Relaxed structures from a DFT study of interstitial Zn at the As core of the 90° Shockley partial in GaAs (F-43m)

They can include metastable forms and reference structures, such as a clean host or a free molecule. Learned potentials proposed many of the starting structures, and made any amorphous part.

The defect in the dipole's cell (As288Ga288Zn, charge -1, net moment 1 μB), relaxed in r2SCAN:
577
Lattice="19.6274 -19.6999 0.0151 21.968 19.6999 -0.0305 0 0 16.0337" pbc="T T T"
As 20.431 -16.831 0.015
Ga 22.717 -15.995 0.013
As 15.654 -13.571 0.014
As 22.616 -13.54 0.008
Ga 17.975 -12.733 0.012
As 10.97 -10.297 0.015
As 17.952 -10.271 0.009
Ga 20.272 -9.446 0.006
As 20.306 -6.988 0.007
Ga 15.691 -6.159 0.001
Ga 22.623 -6.159 0.003
Ga 29.472 -6.224 0.001
Ga 8.601 -6.13 0.015
As 29.508 -3.797 -0.004
As 8.514 -3.668 0.018
As 15.817 -3.698 -0.002
As 22.73 -3.703 0.005
Ga 3.829 -2.87 0.013
Ga 18.175 -2.88 0.002
Ga 25.044 -2.867 0
As 18.502 -0.433 0.002
As 25.277 -0.413 0.011
Ga 1.151 0.416 0.023
Ga 27.587 0.432 -0.004
As 35.406 2.748 0.001
As 21.119 2.864 -0.003
As 28.068 2.856 0.004
As 14.349 3.005 -0.008
Ga 30.479 3.612 0.044
Ga 23.45 3.702 0.001
Ga 37.717 3.665 -0.014
Ga 16.634 3.755 -0.003
As 30.556 6.098 0.02
As 16.705 6.189 0
As 23.57 6.158 -0.004
Ga 32.912 6.897 -0.004
Ga 19.002 6.99 -0.006
Ga 25.9 6.977 0.002
As 19.027 9.433 -0.004
As 25.942 9.438 -0.005
Ga 14.43 10.232 0.011
Ga 21.323 10.263 -0.011
Ga 28.269 10.256 0.004
As 14.412 12.667 0.042
As 21.292 12.716 -0.015
As 28.251 12.722 -0.009
Ga 16.707 13.464 0.022
Ga 23.593 13.54 -0.015
As 23.496 15.994 -0.021
Ga 18.881 16.801 0.007
As 36.27 -3.811 0.069
Ga 31.784 -2.997 0.071
As 31.805 -0.581 0.128
As 3.493 -0.415 0.074
As 38.321 -0.434 0.059
Ga 7.916 0.413 0.06
Ga 35.975 0.317 0.203
Ga 13.884 0.623 0.264
Ga 11.632 0.621 1.313
Ga 12.175 -6.07 1.944
As 12.236 -3.581 1.857
As 10.961 2.941 1.899
Ga 8.702 7.031 1.946
As 16.979 -16.835 2.021
Ga 19.276 -15.991 2.018
As 19.163 -13.538 2.013
As 26.045 -13.495 1.989
Ga 14.453 -12.772 2.021
Ga 21.466 -12.715 2.01
As 14.456 -10.284 2.009
As 21.431 -10.261 2.008
As 28.309 -10.239 1.985
Ga 30.621 -9.476 1.994
Ga 9.814 -9.416 2.022
Ga 16.788 -9.449 2.016
Ga 23.733 -9.429 2.007
As 30.614 -7.052 1.991
As 16.829 -6.979 2.021
As 23.759 -6.979 2.005
As 9.83 -6.918 2.012
Ga 19.164 -6.163 2.015
Ga 26.065 -6.166 1.998
As 5.041 -3.672 2.026
As 19.283 -3.703 2.023
As 26.15 -3.713 1.996
Ga 21.617 -2.868 2.013
Ga 28.456 -2.915 1.994
Ga 35.137 -2.853 2.034
Ga 14.673 -2.823 1.982
As 28.7 -0.456 1.958
As 34.621 -0.486 2.03
As 21.875 -0.415 2.025
Ga 17.477 0.414 2.031
Ga 24.198 0.435 2.013
Ga 39.403 0.424 2.035
As 4.24 2.876 2.002
As 17.701 2.868 2.003
As 24.584 2.875 2.012
Ga 34.168 3.519 2.016
Ga 20.006 3.695 2.006
Ga 26.955 3.689 2.025
Ga 6.49 3.766 1.962
Ga 13.204 3.832 1.969
As 34.09 6.034 1.996
As 20.121 6.149 1.999
As 27.06 6.153 2.011
As 13.263 6.25 1.997
Ga 29.416 6.939 2.034
Ga 15.57 6.996 2.002
Ga 22.429 6.985 2.001
As 15.582 9.43 2.009
As 22.473 9.442 1.996
As 29.453 9.427 2.009
Ga 17.881 10.231 2.006
Ga 24.786 10.271 1.998
As 17.859 12.667 2.015
As 24.77 12.731 1.993
Ga 20.138 13.519 1.997
Ga 27.086 13.566 1.997
As 20.049 15.966 1.996
Ga 22.323 16.807 1.991
As 22.072 19.267 2.01
Ga 32.889 -6.203 2.059
As 32.874 -3.766 2.107
Ga 7.358 -2.801 2.062
As 15.183 -0.407 2.064
Ga 4.67 0.432 2.066
As 31.691 2.769 2.059
As 7.053 -0.343 2.202
Ga 31.025 0.39 2.237
As 11.745 -0.366 3.645
Ga 11.181 -2.763 3.915
Ga 27.63 0.388 3.942
Ga 35.932 0.355 3.851
Ga 9.855 3.819 3.929
As 9.844 6.249 3.943
As 20.443 -16.824 4.025
Ga 22.729 -15.987 4.022
As 15.68 -13.547 4.019
As 22.617 -13.537 4.015
Ga 17.996 -12.72 4.018
Ga 24.906 -12.71 4.008
As 10.976 -10.282 4.023
As 17.968 -10.261 4.015
As 24.865 -10.266 4.007
Ga 27.16 -9.461 3.995
Ga 13.298 -9.407 4.005
Ga 20.285 -9.44 4.013
As 20.322 -6.984 4.013
As 27.16 -7.03 4
As 13.319 -6.914 3.984
Ga 29.471 -6.308 3.995
Ga 22.635 -6.152 4.009
Ga 15.673 -6.122 4.023
Ga 8.678 -6.021 4.023
As 29.47 -3.898 3.978
As 36.267 -3.762 4.007
As 15.764 -3.653 4.035
As 22.749 -3.698 4.01
As 8.706 -3.51 4.029
Ga 3.814 -2.88 4.024
Ga 18.143 -2.858 4.026
Ga 25.066 -2.871 4.002
As 3.503 -0.422 4.032
As 25.315 -0.419 4.001
As 38.274 -0.434 3.998
Ga 1.19 0.428 4.026
As 28.129 2.822 4.02
As 35.454 2.808 4.005
As 14.273 2.879 3.958
As 21.124 2.868 4.013
As 7.573 3.003 3.991
Ga 16.57 3.689 3.999
Ga 23.454 3.71 4.012
Ga 37.754 3.693 3.989
As 16.675 6.141 4.002
As 30.587 6.077 4.048
As 23.579 6.17 4.005
Ga 32.935 6.919 4.001
Ga 12.136 7.038 3.999
Ga 18.978 6.957 4.003
Ga 25.909 6.998 4.007
As 19.018 9.403 4.003
As 12.13 9.463 4.001
As 25.964 9.464 4
Ga 14.437 10.233 4.009
Ga 21.314 10.247 4.001
Ga 28.297 10.3 4.002
As 14.422 12.664 4.02
As 21.292 12.699 3.999
As 28.31 12.783 3.994
Ga 16.704 13.499 4.004
Ga 23.589 13.53 3.997
As 23.491 15.983 3.996
Ga 18.893 16.809 3.993
Ga 31.697 -3.024 4.133
As 18.469 -0.411 4.089
Ga 14.043 0.409 4.051
Ga 20.809 0.421 4.055
Ga 30.572 3.578 4.082
Ga 8.077 0.619 4.273
As 31.205 -0.622 4.611
Ga 10.325 0.615 5.346
As 28.922 -0.595 5.767
As 34.909 -0.462 5.886
As 10.938 2.939 5.912
As 16.977 -16.83 6.031
Ga 19.278 -15.993 6.032
As 19.164 -13.538 6.026
As 26.044 -13.491 6.027
Ga 14.504 -12.714 6.019
Ga 21.468 -12.716 6.024
As 21.433 -10.26 6.02
As 14.481 -10.243 6.008
As 28.311 -10.241 6
Ga 30.614 -9.456 6.023
Ga 9.815 -9.41 6.025
Ga 16.811 -9.431 6.018
Ga 23.735 -9.431 6.011
As 16.85 -6.969 6.013
As 23.762 -6.981 6.014
As 30.613 -7.028 6.024
As 9.828 -6.915 6.027
Ga 32.916 -6.263 6.047
Ga 19.183 -6.155 6.017
Ga 26.07 -6.18 6.008
Ga 12.172 -6.068 6.008
As 5.024 -3.7 6.018
As 19.308 -3.699 6.015
As 26.148 -3.734 6.007
As 12.223 -3.576 6.005
Ga 28.457 -2.994 5.97
Ga 21.646 -2.864 6.018
Ga 35.119 -2.928 5.989
Ga 7.331 -2.826 6.017
As 21.96 -0.417 6.03
Ga 24.288 0.435 6.022
Ga 39.361 0.422 5.989
As 4.237 2.889 6.017
As 17.672 2.865 6.012
As 24.602 2.883 6.01
Ga 13.227 3.735 5.971
Ga 19.99 3.688 6.008
Ga 26.967 3.695 5.993
Ga 34.258 3.666 6.013
Ga 6.499 3.771 6.023
As 20.113 6.142 6.007
As 34.154 6.135 6.006
As 13.251 6.182 5.99
As 27.066 6.16 6.006
Ga 8.707 7.023 5.965
Ga 15.551 6.973 6.002
Ga 22.422 6.98 6.004
Ga 29.414 6.966 6.019
As 15.575 9.412 6.007
As 22.47 9.435 6.003
As 29.452 9.446 6.008
Ga 17.874 10.222 6
Ga 24.783 10.262 6.002
As 17.856 12.663 5.991
As 24.766 12.718 5.999
Ga 20.137 13.521 6
Ga 27.079 13.545 5.994
As 20.049 15.973 5.994
Ga 22.325 16.82 6
As 22.07 19.284 6.005
As 32.892 -3.835 6.081
Ga 14.628 -2.792 6.061
As 6.801 -0.407 6.1
Ga 4.521 0.435 6.056
Ga 17.289 0.423 6.08
As 31.921 2.805 6.091
As 14.9 -0.338 6.202
Ga 32.642 0.415 6.295
As 10.205 -0.393 7.659
Ga 10.827 -2.789 7.92
Ga 27.926 0.419 7.931
Ga 35.966 0.364 7.891
Ga 9.868 3.789 7.933
As 20.443 -16.824 8.04
Ga 22.727 -15.985 8.037
As 15.676 -13.542 8.03
As 22.624 -13.529 8.029
Ga 17.994 -12.716 8.032
Ga 24.904 -12.665 8.02
As 10.978 -10.266 8.034
As 17.967 -10.253 8.028
As 24.88 -10.223 8.018
Ga 13.31 -9.43 8.016
Ga 20.287 -9.432 8.025
Ga 27.184 -9.415 8.005
As 13.351 -6.953 7.993
As 20.326 -6.973 8.025
As 27.21 -6.97 8.014
Ga 29.518 -6.175 8.028
Ga 8.604 -6.129 8.035
Ga 15.697 -6.149 8.02
Ga 22.646 -6.145 8.022
As 36.266 -3.804 7.973
As 8.517 -3.666 8.04
As 15.82 -3.691 8.016
As 22.772 -3.686 8.021
As 29.576 -3.722 8.019
Ga 3.841 -2.87 8.035
Ga 18.177 -2.873 8.021
Ga 25.101 -2.853 8.014
As 18.501 -0.427 8.018
As 25.508 -0.412 7.955
As 38.279 -0.444 7.983
Ga 20.822 0.422 8.004
As 35.448 2.806 8.019
As 7.626 2.891 8.006
As 21.118 2.869 8.011
As 28.177 2.866 7.971
As 14.342 3.006 8.009
Ga 30.591 3.625 8.035
Ga 23.449 3.711 8.003
Ga 37.756 3.696 8.011
Ga 16.626 3.76 8.014
As 30.592 6.111 8.012
As 9.836 6.221 7.965
As 16.699 6.193 8.012
As 23.569 6.165 8.009
Ga 32.937 6.941 8.007
Ga 12.133 7.005 7.994
Ga 18.998 6.988 8.009
Ga 25.899 6.982 8.005
As 12.129 9.435 8.003
As 19.028 9.428 8.005
As 25.944 9.442 8.008
Ga 14.438 10.206 8.015
Ga 21.325 10.261 8.007
Ga 28.27 10.263 8.011
As 14.423 12.634 8.031
As 21.3 12.711 8.003
As 28.252 12.727 8.006
Ga 16.708 13.459 7.987
Ga 23.6 13.539 8.004
As 23.51 15.993 8
Ga 18.885 16.791 7.991
Ga 31.903 -3.014 8.146
As 3.524 -0.413 8.098
Ga 1.194 0.426 8.051
Ga 7.918 0.418 8.09
Ga 13.876 0.625 8.28
As 32.47 -0.622 8.557
Ga 11.626 0.62 9.347
As 34.741 -0.655 9.732
As 12.238 -3.581 9.878
Ga 24.291 0.428 9.946
As 10.959 2.941 9.92
As 16.981 -16.834 10.036
Ga 19.28 -15.988 10.044
As 19.164 -13.536 10.036
As 26.044 -13.492 10.009
Ga 14.458 -12.766 10.034
Ga 21.469 -12.709 10.032
As 14.46 -10.279 10.028
As 21.439 -10.254 10.028
As 28.305 -10.237 10.007
Ga 30.609 -9.471 10.021
Ga 9.816 -9.411 10.044
Ga 16.792 -9.446 10.033
Ga 23.743 -9.418 10.026
As 16.834 -6.975 10.037
As 23.779 -6.967 10.025
As 30.604 -7.043 10.031
As 9.831 -6.915 10.035
Ga 19.17 -6.158 10.029
Ga 12.176 -6.069 9.966
Ga 26.089 -6.146 10.02
As 5.042 -3.674 10.05
As 19.296 -3.697 10.034
As 26.195 -3.691 10.02
Ga 35.13 -3.071 9.986
Ga 21.635 -2.86 10.017
Ga 28.513 -2.89 10.037
Ga 14.672 -2.822 10
As 21.936 -0.411 9.998
As 28.842 -0.437 10.012
Ga 17.471 0.42 10.043
Ga 39.366 0.422 9.97
As 4.243 2.877 10.026
As 17.698 2.874 10.018
As 24.604 2.876 9.992
Ga 34.132 3.545 10.01
Ga 20.004 3.701 10.018
Ga 26.972 3.683 9.986
Ga 6.49 3.769 9.985
Ga 13.202 3.83 9.99
As 34.093 6.053 10.008
As 13.263 6.247 10.016
As 20.118 6.155 10.016
As 27.068 6.151 9.998
Ga 8.7 7.032 9.966
Ga 15.57 6.992 10.02
Ga 22.428 6.987 10.015
Ga 29.416 6.959 10.015
As 15.582 9.423 10.025
As 22.471 9.443 10.015
As 29.453 9.44 10.011
Ga 17.88 10.225 10.008
Ga 24.786 10.27 10.014
As 17.857 12.662 9.995
As 24.77 12.729 10.013
Ga 20.136 13.516 10.005
Ga 27.087 13.564 10.017
As 20.042 15.966 9.993
Ga 22.317 16.809 9.996
As 22.043 19.269 9.995
Ga 32.914 -6.327 10.074
As 32.89 -3.923 10.145
Ga 7.359 -2.801 10.086
As 15.179 -0.405 10.079
Ga 4.676 0.432 10.098
As 31.675 2.819 10.092
As 7.057 -0.343 10.23
Ga 31.142 0.416 10.302
As 11.754 -0.369 11.67
Ga 35.774 0.348 11.835
Ga 11.183 -2.764 11.935
As 38.198 -0.435 11.896
Ga 27.612 0.444 11.934
As 20.441 -16.826 12.045
Ga 22.728 -15.986 12.044
As 15.649 -13.586 12.035
As 22.62 -13.534 12.035
Ga 17.973 -12.743 12.038
Ga 24.91 -12.698 12.028
As 10.974 -10.293 12.044
As 17.956 -10.28 12.032
As 24.878 -10.249 12.027
Ga 13.293 -9.417 12.026
Ga 20.276 -9.449 12.031
Ga 27.175 -9.427 12.017
As 20.318 -6.991 12.027
As 27.192 -6.986 12.026
As 13.318 -6.922 12.004
Ga 22.633 -6.152 12.023
Ga 29.498 -6.202 12.037
Ga 15.671 -6.126 12.04
Ga 8.677 -6.021 12.045
As 29.551 -3.764 12.046
As 36.285 -3.827 11.996
As 15.767 -3.656 12.049
As 22.752 -3.697 12.018
Ga 3.8 -2.881 12.041
Ga 18.146 -2.859 12.033
Ga 25.07 -2.864 12.013
As 3.47 -0.423 12.044
As 25.308 -0.409 11.977
Ga 1.146 0.419 12.033
Ga 20.833 0.418 12.032
As 35.368 2.775 12.007
As 14.277 2.878 11.976
As 21.131 2.867 12.016
As 28.083 2.869 12.016
As 7.574 3.002 12.011
Ga 37.714 3.648 12.007
Ga 16.572 3.692 12.018
Ga 23.465 3.701 12.007
Ga 9.853 3.818 11.95
As 16.675 6.145 12.024
As 30.554 6.133 12.043
As 9.843 6.247 11.961
As 23.584 6.162 12.012
Ga 32.919 6.903 12.022
Ga 12.134 7.034 12.017
Ga 18.977 6.965 12.021
Ga 25.915 6.986 12.01
As 19.011 9.414 12.021
As 12.13 9.457 12.017
As 25.965 9.456 12.012
Ga 14.443 10.204 12.04
Ga 21.31 10.251 12.019
Ga 28.297 10.295 12.017
As 21.28 12.704 12.017
As 28.31 12.779 12.013
Ga 16.716 13.444 12.002
Ga 23.58 13.53 12.013
As 23.475 15.984 12.01
Ga 18.884 16.808 11.984
As 8.706 -3.509 12.051
Ga 31.827 -2.933 12.124
As 18.485 -0.412 12.085
Ga 14.048 0.407 12.071
Ga 30.486 3.665 12.077
As 14.433 12.624 12.062
As 32.169 -0.537 12.26
Ga 8.08 0.618 12.302
Ga 10.323 0.614 13.36
As 10.941 2.937 13.929
As 16.946 -16.854 14.042
Ga 19.255 -16.012 14.044
As 19.149 -13.554 14.043
As 26.044 -13.491 14.043
Ga 14.439 -12.799 14.039
Ga 21.456 -12.725 14.039
As 14.45 -10.304 14.024
As 21.425 -10.269 14.036
As 28.313 -10.238 14.016
Ga 16.783 -9.466 14.034
Ga 9.813 -9.419 14.045
Ga 23.727 -9.433 14.026
Ga 30.615 -9.448 14.032
As 16.834 -6.996 14.028
As 23.751 -6.983 14.029
As 30.619 -7.02 14.04
As 9.828 -6.922 14.045
Ga 19.168 -6.171 14.029
Ga 26.055 -6.166 14.025
Ga 12.171 -6.072 14.026
As 5.016 -3.704 14.033
As 19.295 -3.712 14.025
As 26.132 -3.719 14.029
As 12.226 -3.58 14.023
Ga 35.22 -3.068 14.048
Ga 21.631 -2.875 14.023
Ga 28.434 -2.923 14.031
Ga 7.321 -2.823 14.033
As 35.578 -0.672 14.011
As 28.5 -0.468 13.984
As 21.932 -0.425 14.027
Ga 24.248 0.435 14.009
Ga 39.253 0.389 13.986
As 4.237 2.884 14.033
As 17.681 2.863 14.027
As 24.581 2.879 14.023
Ga 34.081 3.465 14.043
Ga 13.229 3.732 13.989
Ga 20.001 3.684 14.02
Ga 26.935 3.702 14.025
Ga 6.497 3.77 14.038
As 34.072 5.998 14.025
As 20.116 6.142 14.022
As 13.254 6.178 14.006
As 27.054 6.163 14.026
Ga 8.707 7.025 13.979
Ga 15.554 6.973 14.029
Ga 22.429 6.973 14.019
Ga 29.4 6.971 14.048
As 15.576 9.411 14.045
As 22.469 9.43 14.019
As 29.446 9.447 14.031
Ga 17.872 10.232 14.027
Ga 24.784 10.254 14.017
As 17.843 12.674 14.031
As 24.759 12.713 14.013
Ga 20.121 13.532 14.019
Ga 27.074 13.54 14.011
As 20.019 15.988 14.013
Ga 22.3 16.821 14.013
As 22 19.28 14.005
Ga 32.923 -6.247 14.075
As 32.921 -3.822 14.106
Ga 14.632 -2.793 14.076
As 6.78 -0.407 14.113
Ga 30.765 0.281 14.103
Ga 4.499 0.426 14.068
Ga 17.306 0.419 14.089
As 31.59 2.707 14.075
As 14.915 -0.339 14.216
Zn 33.387 -0.212 14.466
As 10.203 -0.393 15.666
Ga 10.824 -2.788 15.932
Ga 9.868 3.789 15.946
Ga 24.895 -12.677 16.034
As 24.865 -10.239 16.032
Ga 13.298 -9.451 16.03
Ga 27.167 -9.438 16.019
As 13.346 -6.969 16.007
As 27.172 -7.002 16.026
Ga 20.822 0.417 16.023
As 7.628 2.89 16.018
As 9.838 6.222 15.978
Ga 12.135 7.003 16.005
As 12.133 9.433 16.01
